Relaxed surfaces of La3BiO6 (R-3)

Miller indices refer to the conventional cell with roughly a = 10.3 Å, c = 12.0 Å. A slab's termination, or an adsorbate's site, needn't be the most stable one. Unless it was free, the lattice is the bulk crystal's, which may come from another functional.

A (21-31) slab with H2O added as an adsorbate (Bi12H2La36O73), relaxed in r2SCAN with the first 39 atoms held:
123
Lattice="14.2704 0 0 -0.6957 15.7307 0 0 0 25.3336" pbc="T T F"
Bi 13.352 15.434 6.332
O 6.915 13.118 7.027
O -0.294 13.64 7.138
O 3.915 15.143 7.244
O 11.536 15.274 7.282
O 3.406 11.327 7.57
O 5.533 5.042 7.731
O 12.663 4.998 7.727
O 10.657 11.259 7.653
O 0.653 0.946 7.771
O 2.51 6.898 7.802
O 9.666 6.854 7.794
O 6.001 8.642 7.878
O 13.156 8.607 7.854
La 0.106 6.575 7.978
La 7.228 6.592 7.993
La 4.928 13.246 8.018
Bi 3.416 4.811 8.143
La 3.601 9.008 8.076
La 10.761 8.951 8.109
La 8.386 12.006 8.107
Bi 10.502 4.806 8.15
La 1.335 12.078 8.159
La 3.087 0.37 8.301
La 10.176 0.404 8.375
La 11.904 13.041 8.428
La 6.539 2.875 8.567
La 13.644 2.938 8.551
O 7.993 1.046 8.66
O 11.271 2.452 8.746
O 4.113 2.503 8.753
O 0.949 4.568 9.12
O 8.109 4.588 9.102
O 9.615 13.778 9.104
O 8.73 9.743 9.312
O 1.626 9.864 9.303
O 2.216 13.769 9.292
O 6.396 11.681 9.514
O 13.547 11.706 9.513
Bi 6.607 9.444 9.841
Bi 13.792 9.455 9.817
O 3.706 5.089 10.243
O 10.859 5.077 10.244
O -0.098 7.102 10.25
O 7.032 7.074 10.261
O 4.199 8.702 10.31
O 11.35 8.736 10.349
O 5.278 14.219 10.386
O 12.29 14.113 10.636
O 13.436 2.154 10.678
La 7.485 0.151 10.84
O 2.703 0.607 10.76
O 10.031 0.564 10.759
O 6.225 2.275 10.775
La 0.332 0.037 11.033
La 3.834 2.637 11.161
La 11.074 2.635 11.172
La 1.448 5.591 11.257
La 8.571 5.557 11.255
Bi 10.005 14.06 11.415
La 4.989 6.783 11.545
Bi 2.807 14.11 11.466
La 12.136 6.81 11.552
La 9.653 9.77 11.633
La 2.6 9.792 11.651
La 6.059 12.403 11.677
La 13.256 12.238 11.943
O 10.666 11.862 12.013
O 0.274 10.222 12.089
O 3.672 11.871 12.074
O 7.765 13.984 12.137
O 7.296 10.347 12.153
O 0.712 13.862 12.176
O 9.364 3.647 12.468
O 2.237 3.714 12.511
O 13.656 5.179 12.531
O 2.724 7.295 12.546
O 6.525 5.222 12.565
O 9.847 7.3 12.551
Bi 6.894 2.876 12.975
Bi 14.127 2.933 13.028
O 14.215 0.505 13.214
O 7.079 0.605 13.268
O 4.8 2.522 13.472
O 11.998 2.638 13.518
O 5.529 7.831 13.637
O 12.675 7.8 13.647
O 3.316 14.339 13.783
O 10.357 14.304 13.767
O 2.366 9.831 14.044
O 9.451 9.919 14.051
O 12.689 11.359 14.092
La 7.057 9.495 14.248
La -0.073 9.574 14.255
La 10.512 11.985 14.433
La 8.059 15.053 14.391
La 3.284 12.041 14.533
Bi 3.013 7.609 14.644
Bi 10.187 7.592 14.644
La 12.306 0.348 14.705
La 9.972 3.435 14.69
La 5.074 0.359 14.753
La 2.868 3.399 14.77
La 6.324 5.836 14.816
La 13.492 5.824 14.809
La 0.804 14.853 14.756
O 0.463 3.807 14.966
O 3.974 5.496 14.995
O 11.058 5.542 14.997
O 9.995 1.125 15.127
O 7.558 3.781 15.071
O 0.913 7.382 15.09
O 8.058 7.41 15.076
O 5.733 11.377 15.144
O 2.94 1.076 15.209
O 1.479 12.724 15.361
O 8.435 12.794 15.517
O 6.001 14.432 15.689
O 13.108 15.047 15.814
H 6.746 2.907 15.877
O 6.056 2.261 16.37
Bi 6.641 12.654 16.52
H 6.44 2.055 17.226

A (21-31) slab with H2O added as an adsorbate (Bi12H2La36O73), relaxed in r2SCAN with the first 39 atoms held:
123
Lattice="14.2704 0 0 -0.6957 15.7307 0 0 0 25.3336" pbc="T T F"
Bi 13.352 15.434 6.332
O 6.915 13.118 7.027
O -0.294 13.64 7.138
O 3.915 15.143 7.244
O 11.536 15.274 7.282
O 3.406 11.327 7.57
O 5.533 5.042 7.731
O 12.663 4.998 7.727
O 10.657 11.259 7.653
O 0.653 0.946 7.771
O 2.51 6.898 7.802
O 9.666 6.854 7.794
O 6.001 8.642 7.878
O 13.156 8.607 7.854
La 0.106 6.575 7.978
La 7.228 6.592 7.993
La 4.928 13.246 8.018
Bi 3.416 4.811 8.143
La 3.601 9.008 8.076
La 10.761 8.951 8.109
La 8.386 12.006 8.107
Bi 10.502 4.806 8.15
La 1.335 12.078 8.159
La 3.087 0.37 8.301
La 10.176 0.404 8.375
La 11.904 13.041 8.428
La 6.539 2.875 8.567
La 13.644 2.938 8.551
O 7.993 1.046 8.66
O 11.271 2.452 8.746
O 4.113 2.503 8.753
O 0.949 4.568 9.12
O 8.109 4.588 9.102
O 9.615 13.778 9.104
O 8.73 9.743 9.312
O 1.626 9.864 9.303
O 2.216 13.769 9.292
O 6.396 11.681 9.514
O 13.547 11.706 9.513
Bi 6.606 9.44 9.842
Bi 13.793 9.455 9.817
O 3.711 5.083 10.245
O 10.856 5.088 10.243
O -0.095 7.103 10.247
O 7.031 7.074 10.263
O 4.197 8.694 10.311
O 11.355 8.748 10.347
O 5.248 14.223 10.399
O 12.318 14.119 10.627
O 13.447 2.148 10.684
O 6.215 2.254 10.749
La 7.47 0.169 10.847
O 2.739 0.593 10.772
O 10.009 0.557 10.755
La 0.352 0.019 11.027
La 3.885 2.64 11.17
La 11.027 2.637 11.164
La 1.453 5.594 11.256
La 8.571 5.555 11.264
Bi 2.817 14.114 11.443
Bi 10.004 14.071 11.424
La 4.995 6.776 11.55
La 12.131 6.82 11.55
La 9.65 9.782 11.631
La 2.607 9.784 11.658
La 6.063 12.401 11.674
La 13.258 12.238 11.947
O 10.677 11.869 12.015
O 0.283 10.225 12.092
O 3.686 11.853 12.088
O 7.788 13.968 12.116
O 7.284 10.339 12.151
O 0.705 13.881 12.197
O 2.255 3.712 12.521
O 9.364 3.657 12.483
O 13.673 5.224 12.541
O 9.839 7.332 12.538
O 6.517 5.2 12.561
O 2.73 7.282 12.554
Bi 14.099 2.897 12.935
Bi 6.96 2.905 13.059
O -0.016 0.577 13.217
O 7.074 0.572 13.288
O 11.99 2.609 13.399
O 4.823 2.536 13.548
O 5.522 7.814 13.647
O 12.678 7.819 13.646
O 10.377 14.304 13.774
O 3.36 14.371 13.764
O 9.438 9.936 14.046
O 2.37 9.836 14.058
O 12.704 11.362 14.099
La 7.047 9.491 14.247
La -0.067 9.569 14.255
La 10.52 11.994 14.435
La 8.076 15.032 14.381
La 3.298 12.033 14.531
Bi 10.176 7.617 14.633
La 5.099 0.322 14.73
La 12.311 0.408 14.742
La 2.853 3.391 14.744
La 10.037 3.425 14.744
Bi 3.025 7.584 14.653
La 6.349 5.807 14.829
La 13.465 5.839 14.789
La 0.819 14.877 14.776
O 11.058 5.583 14.927
O 0.351 3.688 15.022
O 7.618 3.818 14.998
O 3.958 5.469 15.026
O 9.976 1.103 15.069
O 0.917 7.354 15.084
O 8.053 7.417 15.074
O 5.733 11.393 15.149
O 3.005 1.093 15.297
O 1.525 12.771 15.382
O 8.44 12.787 15.533
O 6.014 14.45 15.723
H 13.519 3.098 15.79
O 13.138 15.061 15.813
O 12.621 2.747 16.24
Bi 6.648 12.657 16.535
H 12.84 2.555 17.158

A (21-31) slab with H2O added as an adsorbate (Bi12H2La36O73), relaxed in r2SCAN with the first 39 atoms held:
123
Lattice="14.2704 0 0 -0.6957 15.7307 0 0 0 25.3336" pbc="T T F"
Bi 13.352 15.434 6.332
O 6.915 13.118 7.027
O -0.294 13.64 7.138
O 3.915 15.143 7.244
O 11.536 15.274 7.282
O 3.406 11.327 7.57
O 5.533 5.042 7.731
O 12.663 4.998 7.727
O 10.657 11.259 7.653
O 0.653 0.946 7.771
O 2.51 6.898 7.802
O 9.666 6.854 7.794
O 6.001 8.642 7.878
O 13.156 8.607 7.854
La 0.106 6.575 7.978
La 7.228 6.592 7.993
La 4.928 13.246 8.018
Bi 3.416 4.811 8.143
La 3.601 9.008 8.076
La 10.761 8.951 8.109
La 8.386 12.006 8.107
Bi 10.502 4.806 8.15
La 1.335 12.078 8.159
La 3.087 0.37 8.301
La 10.176 0.404 8.375
La 11.904 13.041 8.428
La 6.539 2.875 8.567
La 13.644 2.938 8.551
O 7.993 1.046 8.66
O 11.271 2.452 8.746
O 4.113 2.503 8.753
O 0.949 4.568 9.12
O 8.109 4.588 9.102
O 9.615 13.778 9.104
O 8.73 9.743 9.312
O 1.626 9.864 9.303
O 2.216 13.769 9.292
O 6.396 11.681 9.514
O 13.547 11.706 9.513
Bi 6.61 9.465 9.836
Bi 13.785 9.457 9.817
O 3.709 5.089 10.239
O 10.856 5.071 10.242
O -0.095 7.105 10.247
O 7.031 7.063 10.26
O 4.182 8.707 10.311
O 11.364 8.723 10.338
O 5.216 14.205 10.435
O 12.293 14.118 10.622
O 2.708 0.618 10.738
O 13.425 2.156 10.672
La 7.455 0.14 10.841
O 10.033 0.545 10.765
O 6.208 2.247 10.751
La 0.327 0.042 10.969
La 3.861 2.641 11.156
La 11.056 2.63 11.172
La 1.459 5.602 11.248
La 8.56 5.545 11.255
Bi 2.817 14.1 11.413
Bi 9.996 14.063 11.404
La 4.997 6.787 11.535
La 12.13 6.792 11.538
La 2.592 9.791 11.64
La 9.68 9.765 11.622
La 6.059 12.374 11.769
O 10.71 11.844 12.026
La 13.263 12.26 11.967
O 0.258 10.227 12.087
O 7.332 10.309 12.105
O 3.615 11.903 12.062
O 0.688 13.919 12.109
O 7.767 13.968 12.105
O 9.365 3.641 12.461
O 2.253 3.728 12.499
O 6.498 5.186 12.544
O 13.658 5.183 12.521
O 2.725 7.29 12.549
O 9.852 7.292 12.542
Bi 6.904 2.882 13.027
Bi 14.116 2.955 12.99
O 14.236 0.534 13.188
O 7.022 0.548 13.264
O 4.806 2.518 13.525
O 12.005 2.638 13.498
O 5.543 7.832 13.618
O 12.679 7.788 13.63
O 10.404 14.328 13.741
O 3.184 14.313 13.923
O 2.365 9.814 14.048
O 9.452 9.899 14.032
La -0.088 9.53 14.23
La 7.06 9.509 14.194
O 12.723 11.398 14.184
La 10.465 11.998 14.431
La 8.071 15.034 14.384
O 5.733 11.602 14.535
Bi 3.017 7.598 14.647
Bi 10.177 7.593 14.638
La 3.202 12.004 14.553
La 0.773 15.033 14.633
La 5.07 0.285 14.73
La 12.286 0.384 14.684
La 2.852 3.438 14.741
La 9.943 3.448 14.704
La 6.348 5.82 14.812
La 13.478 5.813 14.808
O 0.449 3.8 14.948
O 7.573 3.816 14.985
O 3.976 5.49 15.019
O 11.06 5.539 14.998
H -0.029 12.29 14.989
O 0.923 12.499 14.978
O 10.022 1.134 15.113
O 0.915 7.363 15.084
O 8.062 7.408 15.062
O 2.964 1.108 15.245
O 8.394 12.796 15.34
O 6.066 14.549 15.702
O 13.161 15.095 15.774
Bi 6.444 12.598 16.28
O 4.031 12.4 16.737
H 3.742 12.732 17.588

A (21-31) slab with NH3 added as an adsorbate (Bi12H3La36NO72), relaxed in r2SCAN with the first 39 atoms held:
124
Lattice="14.2704 0 0 -0.6957 15.7307 0 0 0 25.3336" pbc="T T F"
Bi 13.352 15.434 6.332
O 6.915 13.118 7.027
O -0.294 13.64 7.138
O 3.915 15.143 7.244
O 11.536 15.274 7.282
O 3.406 11.327 7.57
O 5.533 5.042 7.731
O 12.663 4.998 7.727
O 10.657 11.259 7.653
O 0.653 0.946 7.771
O 2.51 6.898 7.802
O 9.666 6.854 7.794
O 6.001 8.642 7.878
O 13.156 8.607 7.854
La 0.106 6.575 7.978
La 7.228 6.592 7.993
La 4.928 13.246 8.018
Bi 3.416 4.811 8.143
La 3.601 9.008 8.076
La 10.761 8.951 8.109
La 8.386 12.006 8.107
Bi 10.502 4.806 8.15
La 1.335 12.078 8.159
La 3.087 0.37 8.301
La 10.176 0.404 8.375
La 11.904 13.041 8.428
La 6.539 2.875 8.567
La 13.644 2.938 8.551
O 7.993 1.046 8.66
O 11.271 2.452 8.746
O 4.113 2.503 8.753
O 0.949 4.568 9.12
O 8.109 4.588 9.102
O 9.615 13.778 9.104
O 8.73 9.743 9.312
O 1.626 9.864 9.303
O 2.216 13.769 9.292
O 6.396 11.681 9.514
O 13.547 11.706 9.513
Bi 6.613 9.443 9.841
Bi 13.793 9.455 9.818
O 3.708 5.087 10.244
O 10.854 5.077 10.242
O -0.097 7.1 10.249
O 7.031 7.073 10.26
O 4.197 8.701 10.308
O 11.348 8.736 10.351
O 5.268 14.225 10.392
O 12.299 14.122 10.636
O 13.437 2.141 10.677
La 7.487 0.169 10.848
O 2.727 0.59 10.77
O 10.016 0.58 10.754
O 6.208 2.25 10.75
La 0.334 0.034 11.037
La 3.865 2.639 11.16
La 11.063 2.63 11.169
La 1.45 5.592 11.252
La 8.567 5.552 11.254
Bi 10.014 14.036 11.424
Bi 2.808 14.123 11.436
La 4.991 6.785 11.546
La 12.126 6.804 11.541
La 9.664 9.789 11.643
La 2.61 9.794 11.653
La 6.063 12.407 11.678
La 13.255 12.235 11.944
O 10.675 11.878 11.981
O 0.287 10.213 12.072
O 3.681 11.867 12.097
O 7.77 13.981 12.141
O 7.303 10.351 12.161
O 0.72 13.873 12.184
O 9.368 3.646 12.467
O 2.248 3.714 12.502
O 13.651 5.169 12.522
O 6.508 5.212 12.553
O 2.726 7.292 12.554
O 9.842 7.295 12.551
Bi 6.918 2.904 13.027
Bi 14.115 2.936 13.008
O 14.23 0.504 13.231
O 7.086 0.595 13.303
O 4.811 2.531 13.525
O 12.002 2.623 13.513
O 5.537 7.83 13.636
O 12.673 7.78 13.636
O 10.378 14.298 13.783
O 3.321 14.379 13.795
O 2.358 9.839 14.056
O 9.456 9.894 14.065
O 12.706 11.327 14.056
La -0.083 9.54 14.224
La 7.053 9.502 14.251
La 8.072 15.035 14.388
La 3.259 12.037 14.532
La 10.527 11.983 14.512
Bi 10.175 7.6 14.642
La 5.087 0.332 14.731
La 12.297 0.361 14.689
La 2.846 3.42 14.749
La 9.954 3.441 14.705
Bi 3.014 7.599 14.653
La 6.341 5.824 14.82
La 13.474 5.81 14.806
La 0.831 14.895 14.756
O 0.448 3.794 14.957
O 7.576 3.815 14.988
O 3.966 5.489 15.024
O 11.058 5.526 15.008
O 10.02 1.108 15.123
O 0.915 7.358 15.087
O 8.054 7.418 15.087
O 5.688 11.393 15.144
O 2.995 1.097 15.289
O 1.468 12.776 15.38
O 8.385 12.771 15.483
O 6 14.463 15.719
O 13.115 15.041 15.844
Bi 6.615 12.657 16.518
H 12.384 13.57 16.501
N 11.918 12.671 16.776
H 12.694 12.021 16.857
H 11.556 12.811 17.714

A (21-31) slab with NH3 added as an adsorbate (Bi12H3La36NO72), relaxed in r2SCAN with the first 39 atoms held:
124
Lattice="14.2704 0 0 -0.6957 15.7307 0 0 0 25.3336" pbc="T T F"
Bi 13.352 15.434 6.332
O 6.915 13.118 7.027
O -0.294 13.64 7.138
O 3.915 15.143 7.244
O 11.536 15.274 7.282
O 3.406 11.327 7.57
O 5.533 5.042 7.731
O 12.663 4.998 7.727
O 10.657 11.259 7.653
O 0.653 0.946 7.771
O 2.51 6.898 7.802
O 9.666 6.854 7.794
O 6.001 8.642 7.878
O 13.156 8.607 7.854
La 0.106 6.575 7.978
La 7.228 6.592 7.993
La 4.928 13.246 8.018
Bi 3.416 4.811 8.143
La 3.601 9.008 8.076
La 10.761 8.951 8.109
La 8.386 12.006 8.107
Bi 10.502 4.806 8.15
La 1.335 12.078 8.159
La 3.087 0.37 8.301
La 10.176 0.404 8.375
La 11.904 13.041 8.428
La 6.539 2.875 8.567
La 13.644 2.938 8.551
O 7.993 1.046 8.66
O 11.271 2.452 8.746
O 4.113 2.503 8.753
O 0.949 4.568 9.12
O 8.109 4.588 9.102
O 9.615 13.778 9.104
O 8.73 9.743 9.312
O 1.626 9.864 9.303
O 2.216 13.769 9.292
O 6.396 11.681 9.514
O 13.547 11.706 9.513
Bi 6.605 9.437 9.842
Bi 13.802 9.461 9.836
O 3.706 5.079 10.244
O 10.855 5.07 10.245
O -0.093 7.097 10.258
O 7.04 7.077 10.26
O 4.201 8.7 10.3
O 11.348 8.727 10.35
O 5.258 14.226 10.388
O 12.304 14.134 10.617
O 13.433 2.13 10.669
O 6.206 2.255 10.75
La 7.478 0.167 10.846
O 2.771 0.546 10.794
O 10.011 0.579 10.754
La 0.314 0.033 11.024
La 11.059 2.632 11.171
La 3.875 2.651 11.164
La 8.567 5.545 11.258
La 1.447 5.6 11.262
Bi 10.009 14.05 11.418
Bi 2.789 14.15 11.42
La 4.996 6.782 11.538
La 12.125 6.803 11.555
La 9.651 9.761 11.627
La 2.591 9.769 11.676
La 6.084 12.393 11.67
La 13.278 12.226 11.945
O 10.632 11.876 11.986
O 0.303 10.258 12.065
O 7.788 13.981 12.127
O 7.3 10.337 12.154
O 3.76 11.801 12.177
O 0.727 13.894 12.179
O 9.361 3.636 12.466
O 2.25 3.711 12.501
O 6.501 5.166 12.544
O 13.645 5.162 12.531
O 2.755 7.301 12.535
O 9.833 7.278 12.546
Bi 6.913 2.897 13.038
Bi 14.107 2.944 13.012
O 14.223 0.498 13.22
O 7.038 0.539 13.295
O 4.804 2.514 13.523
O 11.996 2.616 13.515
O 5.557 7.81 13.615
O 12.586 7.737 13.686
O 10.367 14.297 13.786
O 3.259 14.296 13.886
O 9.459 9.902 14.038
O 12.678 11.429 14.031
O 2.408 9.881 14.079
La 7.07 9.471 14.248
La -0.115 9.546 14.371
La 10.524 11.96 14.429
La 8.062 15.026 14.386
La 3.366 11.966 14.504
Bi 3.027 7.581 14.645
Bi 10.211 7.575 14.641
La 5.071 0.295 14.719
La 12.282 0.361 14.702
La 2.844 3.431 14.744
La 9.94 3.433 14.711
La 0.782 14.978 14.742
La 6.352 5.825 14.82
La 13.464 5.802 14.829
O 0.446 3.771 14.957
O 7.568 3.805 14.991
O 3.965 5.49 15.004
O 11.035 5.508 15.019
O 0.946 7.281 14.978
O 9.992 1.101 15.115
O 8.04 7.416 15.081
O 5.695 11.394 15.136
O 2.969 1.087 15.251
O 1.418 12.739 15.544
O 8.405 12.775 15.508
O 5.99 14.44 15.718
O 13.152 15.131 15.833
H 0.87 12.056 15.992
Bi 6.631 12.65 16.53
N -0.181 10.425 16.625
H 13.486 11.174 16.956
H 0.252 10.049 17.465

A (21-31) slab with NH3 added as an adsorbate (Bi12H3La36NO72), relaxed in r2SCAN with the first 39 atoms held:
124
Lattice="14.2704 0 0 -0.6957 15.7307 0 0 0 25.3336" pbc="T T F"
Bi 13.352 15.434 6.332
O 6.915 13.118 7.027
O -0.294 13.64 7.138
O 3.915 15.143 7.244
O 11.536 15.274 7.282
O 3.406 11.327 7.57
O 5.533 5.042 7.731
O 12.663 4.998 7.727
O 10.657 11.259 7.653
O 0.653 0.946 7.771
O 2.51 6.898 7.802
O 9.666 6.854 7.794
O 6.001 8.642 7.878
O 13.156 8.607 7.854
La 0.106 6.575 7.978
La 7.228 6.592 7.993
La 4.928 13.246 8.018
Bi 3.416 4.811 8.143
La 3.601 9.008 8.076
La 10.761 8.951 8.109
La 8.386 12.006 8.107
Bi 10.502 4.806 8.15
La 1.335 12.078 8.159
La 3.087 0.37 8.301
La 10.176 0.404 8.375
La 11.904 13.041 8.428
La 6.539 2.875 8.567
La 13.644 2.938 8.551
O 7.993 1.046 8.66
O 11.271 2.452 8.746
O 4.113 2.503 8.753
O 0.949 4.568 9.12
O 8.109 4.588 9.102
O 9.615 13.778 9.104
O 8.73 9.743 9.312
O 1.626 9.864 9.303
O 2.216 13.769 9.292
O 6.396 11.681 9.514
O 13.547 11.706 9.513
Bi 6.607 9.444 9.841
Bi 13.794 9.454 9.817
O 3.707 5.086 10.244
O 10.858 5.077 10.244
O -0.098 7.1 10.249
O 7.033 7.074 10.261
O 4.196 8.7 10.309
O 11.349 8.737 10.349
O 5.278 14.227 10.39
O 12.3 14.118 10.635
O 13.437 2.152 10.68
La 7.483 0.167 10.848
O 2.723 0.596 10.771
O 10.029 0.566 10.759
O 6.221 2.269 10.768
La 0.335 0.039 11.038
La 3.857 2.636 11.162
La 11.068 2.635 11.17
La 1.446 5.586 11.253
La 8.566 5.55 11.254
Bi 10.004 14.062 11.415
La 4.989 6.781 11.54
La 12.132 6.81 11.547
Bi 2.804 14.117 11.461
La 9.653 9.772 11.629
La 2.606 9.791 11.652
La 6.06 12.408 11.674
La 13.259 12.241 11.941
O 10.668 11.865 12.011
O 0.283 10.229 12.091
O 7.298 10.35 12.15
O 3.681 11.859 12.086
O 7.774 13.984 12.135
O 0.714 13.867 12.18
O 9.366 3.642 12.466
O 2.24 3.707 12.5
O 13.648 5.177 12.527
O 6.515 5.22 12.556
O 2.722 7.282 12.553
O 9.843 7.299 12.552
Bi 6.909 2.894 13.025
Bi 14.11 2.932 13.021
O 14.22 0.509 13.222
O 7.09 0.606 13.294
O 4.81 2.535 13.517
O 11.993 2.628 13.517
O 5.525 7.83 13.634
O 12.679 7.802 13.641
O 3.306 14.339 13.791
O 10.365 14.304 13.77
O 9.453 9.917 14.048
O 2.371 9.822 14.053
O 12.692 11.358 14.091
La 7.054 9.496 14.242
La -0.073 9.573 14.252
La 10.515 11.982 14.43
La 8.068 15.043 14.39
La 3.282 12.039 14.533
Bi 3.013 7.608 14.648
Bi 10.182 7.598 14.644
La 12.305 0.35 14.716
La 9.967 3.442 14.698
La 5.077 0.352 14.756
La 2.841 3.412 14.752
La 6.335 5.835 14.815
La 13.484 5.829 14.805
La 0.809 14.857 14.767
O 0.442 3.806 14.964
O 7.582 3.821 15.033
O 3.977 5.475 15.037
O 11.057 5.548 15.002
O 9.988 1.119 15.147
O 0.914 7.382 15.095
O 8.057 7.424 15.084
O 5.728 11.374 15.144
O 2.959 1.094 15.251
O 1.477 12.728 15.366
O 8.442 12.781 15.521
O 6.02 14.424 15.7
O 13.114 15.055 15.823
H 6.846 2.613 16.266
Bi 6.646 12.642 16.521
N 6.36 1.852 16.771
H 7.078 1.259 17.173
H 5.864 2.264 17.553

A (21-31) slab with NH3 added as an adsorbate (Bi12H3La36NO72), relaxed in r2SCAN with the first 39 atoms held:
124
Lattice="14.2704 0 0 -0.6957 15.7307 0 0 0 25.3336" pbc="T T F"
Bi 13.352 15.434 6.332
O 6.915 13.118 7.027
O -0.294 13.64 7.138
O 3.915 15.143 7.244
O 11.536 15.274 7.282
O 3.406 11.327 7.57
O 5.533 5.042 7.731
O 12.663 4.998 7.727
O 10.657 11.259 7.653
O 0.653 0.946 7.771
O 2.51 6.898 7.802
O 9.666 6.854 7.794
O 6.001 8.642 7.878
O 13.156 8.607 7.854
La 0.106 6.575 7.978
La 7.228 6.592 7.993
La 4.928 13.246 8.018
Bi 3.416 4.811 8.143
La 3.601 9.008 8.076
La 10.761 8.951 8.109
La 8.386 12.006 8.107
Bi 10.502 4.806 8.15
La 1.335 12.078 8.159
La 3.087 0.37 8.301
La 10.176 0.404 8.375
La 11.904 13.041 8.428
La 6.539 2.875 8.567
La 13.644 2.938 8.551
O 7.993 1.046 8.66
O 11.271 2.452 8.746
O 4.113 2.503 8.753
O 0.949 4.568 9.12
O 8.109 4.588 9.102
O 9.615 13.778 9.104
O 8.73 9.743 9.312
O 1.626 9.864 9.303
O 2.216 13.769 9.292
O 6.396 11.681 9.514
O 13.547 11.706 9.513
Bi 6.613 9.443 9.842
Bi 13.793 9.454 9.818
O 3.708 5.088 10.243
O 10.854 5.076 10.242
O -0.097 7.1 10.249
O 7.03 7.074 10.26
O 4.196 8.702 10.309
O 11.348 8.736 10.351
O 5.27 14.225 10.391
O 12.297 14.121 10.634
O 13.437 2.14 10.676
O 6.208 2.251 10.75
La 7.487 0.17 10.847
O 2.727 0.59 10.772
O 10.017 0.579 10.753
La 0.333 0.032 11.037
La 3.865 2.64 11.16
La 11.063 2.63 11.169
La 1.451 5.593 11.252
La 8.566 5.553 11.254
Bi 10.014 14.037 11.423
Bi 2.806 14.125 11.438
La 4.991 6.786 11.546
La 12.126 6.802 11.539
La 9.664 9.789 11.643
La 2.61 9.794 11.653
La 6.063 12.407 11.677
La 13.256 12.235 11.943
O 10.677 11.877 11.979
O 0.287 10.213 12.071
O 3.683 11.867 12.101
O 7.771 13.982 12.141
O 7.302 10.351 12.159
O 0.721 13.87 12.181
O 9.369 3.648 12.465
O 2.249 3.715 12.502
O 13.651 5.165 12.519
O 6.508 5.213 12.553
O 2.725 7.295 12.553
O 9.842 7.295 12.551
Bi 6.918 2.905 13.027
Bi 14.117 2.936 13.007
O 14.225 0.498 13.228
O 7.085 0.596 13.302
O 4.811 2.531 13.523
O 12.004 2.626 13.513
O 5.534 7.833 13.637
O 12.675 7.778 13.631
O 10.379 14.296 13.785
O 3.32 14.383 13.792
O 2.357 9.844 14.057
O 9.454 9.897 14.064
O 12.707 11.328 14.056
La -0.085 9.538 14.221
La 7.052 9.503 14.251
La 8.071 15.037 14.386
La 3.258 12.041 14.533
La 10.527 11.982 14.513
Bi 10.173 7.598 14.642
La 5.087 0.334 14.73
La 12.296 0.366 14.686
La 2.848 3.423 14.75
La 9.952 3.443 14.704
Bi 3.013 7.603 14.652
La 6.341 5.825 14.82
La 13.474 5.81 14.804
La 0.829 14.9 14.768
O 0.45 3.795 14.956
O 7.575 3.816 14.987
O 3.966 5.492 15.022
O 11.057 5.53 15.008
O 10.017 1.112 15.116
O 0.914 7.358 15.085
O 8.052 7.419 15.086
O 5.689 11.399 15.141
O 2.998 1.102 15.292
O 1.472 12.791 15.392
O 8.389 12.776 15.492
O 6.001 14.465 15.718
O 13.116 15.064 15.859
Bi 6.615 12.661 16.519
H 12.392 13.568 16.511
H 12.739 12.011 16.798
N 11.952 12.651 16.765
H 11.612 12.74 17.716
